Relaxed structures: Fm-3m Al(111) on Pm-3m BaNbO3(111)

13 cells of Al(111) on 3 of BaNbO3(111), with [13-4] along [1-21]; the film is strained by −1.3% and −1.3% in the plane and +1.2% along its normal. The learned potential PET-MAD placed the film on the substrate, for up to three pairs of terminations. DFT then relaxed up to 6 Å on each side of the interface, with the rest of the substrate held and the rest of the film rigid, and the same atoms of each slab alone.

The interface (Al78Ba15Nb15O45), relaxed in r2SCAN+rVV10:
153
Lattice="0 10.0112 0 -8.67 -5.0056 0 0 0 38.4" pbc="T T F"
Ba -5.785 -3.33 6.957
Ba -2.895 1.675 6.957
Ba -0.005 6.681 6.957
O -8.651 -3.369 7.271
O -7.208 -0.8 7.274
O -4.379 -0.839 7.278
O -1.428 -0.8 7.274
O -5.761 1.636 7.271
O -7.269 4.166 7.278
O -4.318 4.206 7.274
O -1.489 4.166 7.278
O -2.871 6.642 7.271
Nb -5.784 0.002 8.098
Nb -0.004 0.002 8.098
Nb -2.894 5.008 8.098
Ba -2.892 -1.667 9.311
Ba -5.782 3.338 9.311
Ba -0.002 3.338 9.311
O -5.785 -1.698 9.598
O -4.306 0.848 9.597
O -7.249 0.853 9.597
O -1.469 0.853 9.597
O -2.896 3.307 9.598
O -7.196 5.854 9.597
O -4.359 5.859 9.597
O -1.416 5.854 9.597
O -0.005 8.313 9.598
Nb -5.78 -3.336 10.623
Nb -2.89 1.67 10.623
Nb 0 6.676 10.623
O -7.225 -2.503 11.882
O -4.335 -2.503 11.882
Ba -5.78 0 11.882
O -2.89 0 11.882
Ba 0 0 11.882
O -7.225 2.503 11.882
O -4.335 2.503 11.882
O -1.445 2.503 11.882
O -5.78 5.006 11.882
Ba -2.89 5.006 11.882
O 0 5.006 11.882
O -1.445 7.508 11.882
Nb -8.667 -1.67 13.05
Nb -2.888 -1.665 13.05
Nb -5.781 3.338 13.049
Ba -5.778 -3.328 14.189
O -7.226 -0.841 14.226
O -4.327 -0.838 14.227
Ba -8.662 1.666 14.19
O -5.781 1.676 14.228
Ba -2.895 1.667 14.193
O -0.001 1.681 14.211
O -7.216 4.164 14.21
O -4.341 4.168 14.203
O -1.436 4.165 14.207
O -2.89 6.683 14.206
O -1.453 9.171 14.208
Nb -8.666 5.007 15.439
Nb -2.886 5.006 15.437
Nb -5.774 0.004 15.487
O -1.437 0.836 16.539
O -2.882 3.33 16.521
O -7.217 5.829 16.53
O -4.343 5.836 16.524
O -1.43 5.851 16.512
O -0.009 8.349 16.541
O -5.775 -1.693 16.56
Ba -8.638 -1.648 16.565
Ba -2.909 -1.65 16.566
O -7.247 0.839 16.555
O -4.307 0.846 16.55
Ba -5.771 3.305 16.565
Nb -2.805 1.702 17.687
Nb -5.784 6.604 17.674
Nb -0.047 6.723 17.68
Al -1.853 3.764 19.728
Al -4.482 4.712 19.722
Al -2.346 6.519 19.729
Al -1.075 1.189 19.83
Al -6.62 2.597 19.846
Al -7.099 5.339 19.814
Al -0.488 8.475 19.829
Al -7.617 -2.033 19.881
Al -3.112 -0.57 19.855
Al -5.787 -0.011 19.952
Al -4.925 -2.588 20.067
Al -8.455 0.55 20.075
Al -3.978 2.019 20.075
Al -6 4.212 22.148
Al -2.001 8.075 22.139
Al -6.659 -3.114 22.237
Al -2.655 0.779 22.236
Al -8.022 2.303 22.234
Al -0.657 2.687 22.151
Al -3.331 3.476 22.221
Al -1.353 5.373 22.223
Al -3.987 6.14 22.218
Al 0.001 9.997 22.204
Al -4.637 -1.127 22.272
Al -7.309 -0.441 22.269
Al -5.385 1.534 22.268
Al -8.201 -3.487 24.538
Al -6.2 -1.561 24.538
Al -1.532 -0.406 24.538
Al -4.199 0.364 24.538
Al -6.867 1.134 24.538
Al -2.199 2.289 24.538
Al -4.867 3.059 24.538
Al -7.534 3.829 24.538
Al -0.198 4.214 24.538
Al -2.866 4.984 24.538
Al -5.533 5.755 24.538
Al -0.865 6.91 24.538
Al -3.533 7.68 24.538
Al -5.089 -2.717 26.861
Al -7.757 -1.946 26.861
Al -3.088 -0.791 26.861
Al -5.756 -0.021 26.861
Al -8.423 0.749 26.861
Al -1.087 1.134 26.861
Al -3.755 1.904 26.861
Al -6.423 2.674 26.861
Al -1.754 3.829 26.861
Al -4.422 4.599 26.861
Al -7.09 5.369 26.861
Al -2.421 6.525 26.861
Al -0.42 8.45 26.861
Al -6.643 -3.105 29.178
Al -4.643 -1.179 29.178
Al -7.31 -0.409 29.178
Al -2.642 0.746 29.178
Al -5.31 1.516 29.178
Al -7.977 2.286 29.178
Al -0.641 2.671 29.178
Al -3.309 3.441 29.178
Al -5.976 4.211 29.178
Al -8.644 4.981 29.178
Al -1.308 5.366 29.178
Al -3.976 6.136 29.178
Al -1.975 8.062 29.178
Al -8.205 -3.491 31.514
Al -6.204 -1.566 31.514
Al -1.536 -0.411 31.514
Al -4.204 0.359 31.514
Al -6.871 1.129 31.514
Al -2.203 2.284 31.514
Al -4.87 3.054 31.514
Al -7.538 3.825 31.514
Al -0.202 4.21 31.514
Al -2.87 4.98 31.514
Al -5.537 5.75 31.514
Al -0.869 6.905 31.514
Al -3.537 7.675 31.514

The strained slab of Fm-3m Al(111) alone (Al78), relaxed in r2SCAN+rVV10:
78
Lattice="0 10.0112 0 -8.67 -5.0056 0 0 0 25.6" pbc="T T F"
Al -5.129 -2.695 7.001
Al -7.797 -1.925 7.001
Al -3.128 -0.77 7.001
Al -5.796 0.001 7.001
Al -8.464 0.771 7.001
Al -1.128 1.156 7.001
Al -3.795 1.926 7.001
Al -6.463 2.696 7.001
Al -1.794 3.851 7.001
Al -4.462 4.621 7.001
Al -7.13 5.391 7.001
Al -2.462 6.546 7.001
Al -0.461 8.472 7.001
Al -6.669 -3.086 9.345
Al -4.668 -1.161 9.345
Al -7.336 -0.391 9.345
Al -2.668 0.764 9.345
Al -5.335 1.534 9.345
Al -8.003 2.304 9.345
Al -0.667 2.69 9.345
Al -3.335 3.46 9.345
Al -6.002 4.23 9.345
Al -1.334 5.385 9.345
Al -4.002 6.155 9.345
Al -2.001 8.08 9.345
Al 0 10.006 9.345
Al -8.22 -3.469 11.638
Al -6.219 -1.544 11.638
Al -1.55 -0.388 11.638
Al -4.218 0.382 11.638
Al -6.886 1.152 11.638
Al -2.217 2.307 11.638
Al -4.885 3.077 11.638
Al -7.553 3.847 11.638
Al -0.217 4.232 11.638
Al -2.884 5.002 11.638
Al -5.552 5.772 11.638
Al -0.883 6.927 11.638
Al -3.551 7.697 11.638
Al -5.107 -2.699 13.962
Al -7.775 -1.929 13.962
Al -3.107 -0.773 13.962
Al -5.774 -0.003 13.962
Al -8.442 0.767 13.962
Al -1.106 1.152 13.962
Al -3.773 1.922 13.962
Al -6.441 2.692 13.962
Al -1.773 3.847 13.962
Al -4.44 4.617 13.962
Al -7.108 5.387 13.962
Al -2.44 6.542 13.962
Al -0.439 8.468 13.962
Al -6.662 -3.087 16.279
Al -4.661 -1.162 16.279
Al -7.329 -0.392 16.279
Al -2.66 0.764 16.279
Al -5.328 1.534 16.279
Al -7.996 2.304 16.279
Al -0.66 2.689 16.279
Al -3.327 3.459 16.279
Al -5.995 4.229 16.279
Al -8.663 4.999 16.279
Al -1.327 5.384 16.279
Al -3.994 6.154 16.279
Al -1.994 8.079 16.279
Al -8.224 -3.474 18.614
Al -6.223 -1.548 18.614
Al -1.554 -0.393 18.614
Al -4.222 0.377 18.614
Al -6.89 1.147 18.614
Al -2.221 2.302 18.614
Al -4.889 3.072 18.614
Al -7.557 3.842 18.614
Al -0.221 4.227 18.614
Al -2.888 4.997 18.614
Al -5.556 5.768 18.614
Al -0.888 6.923 18.614
Al -3.555 7.693 18.614
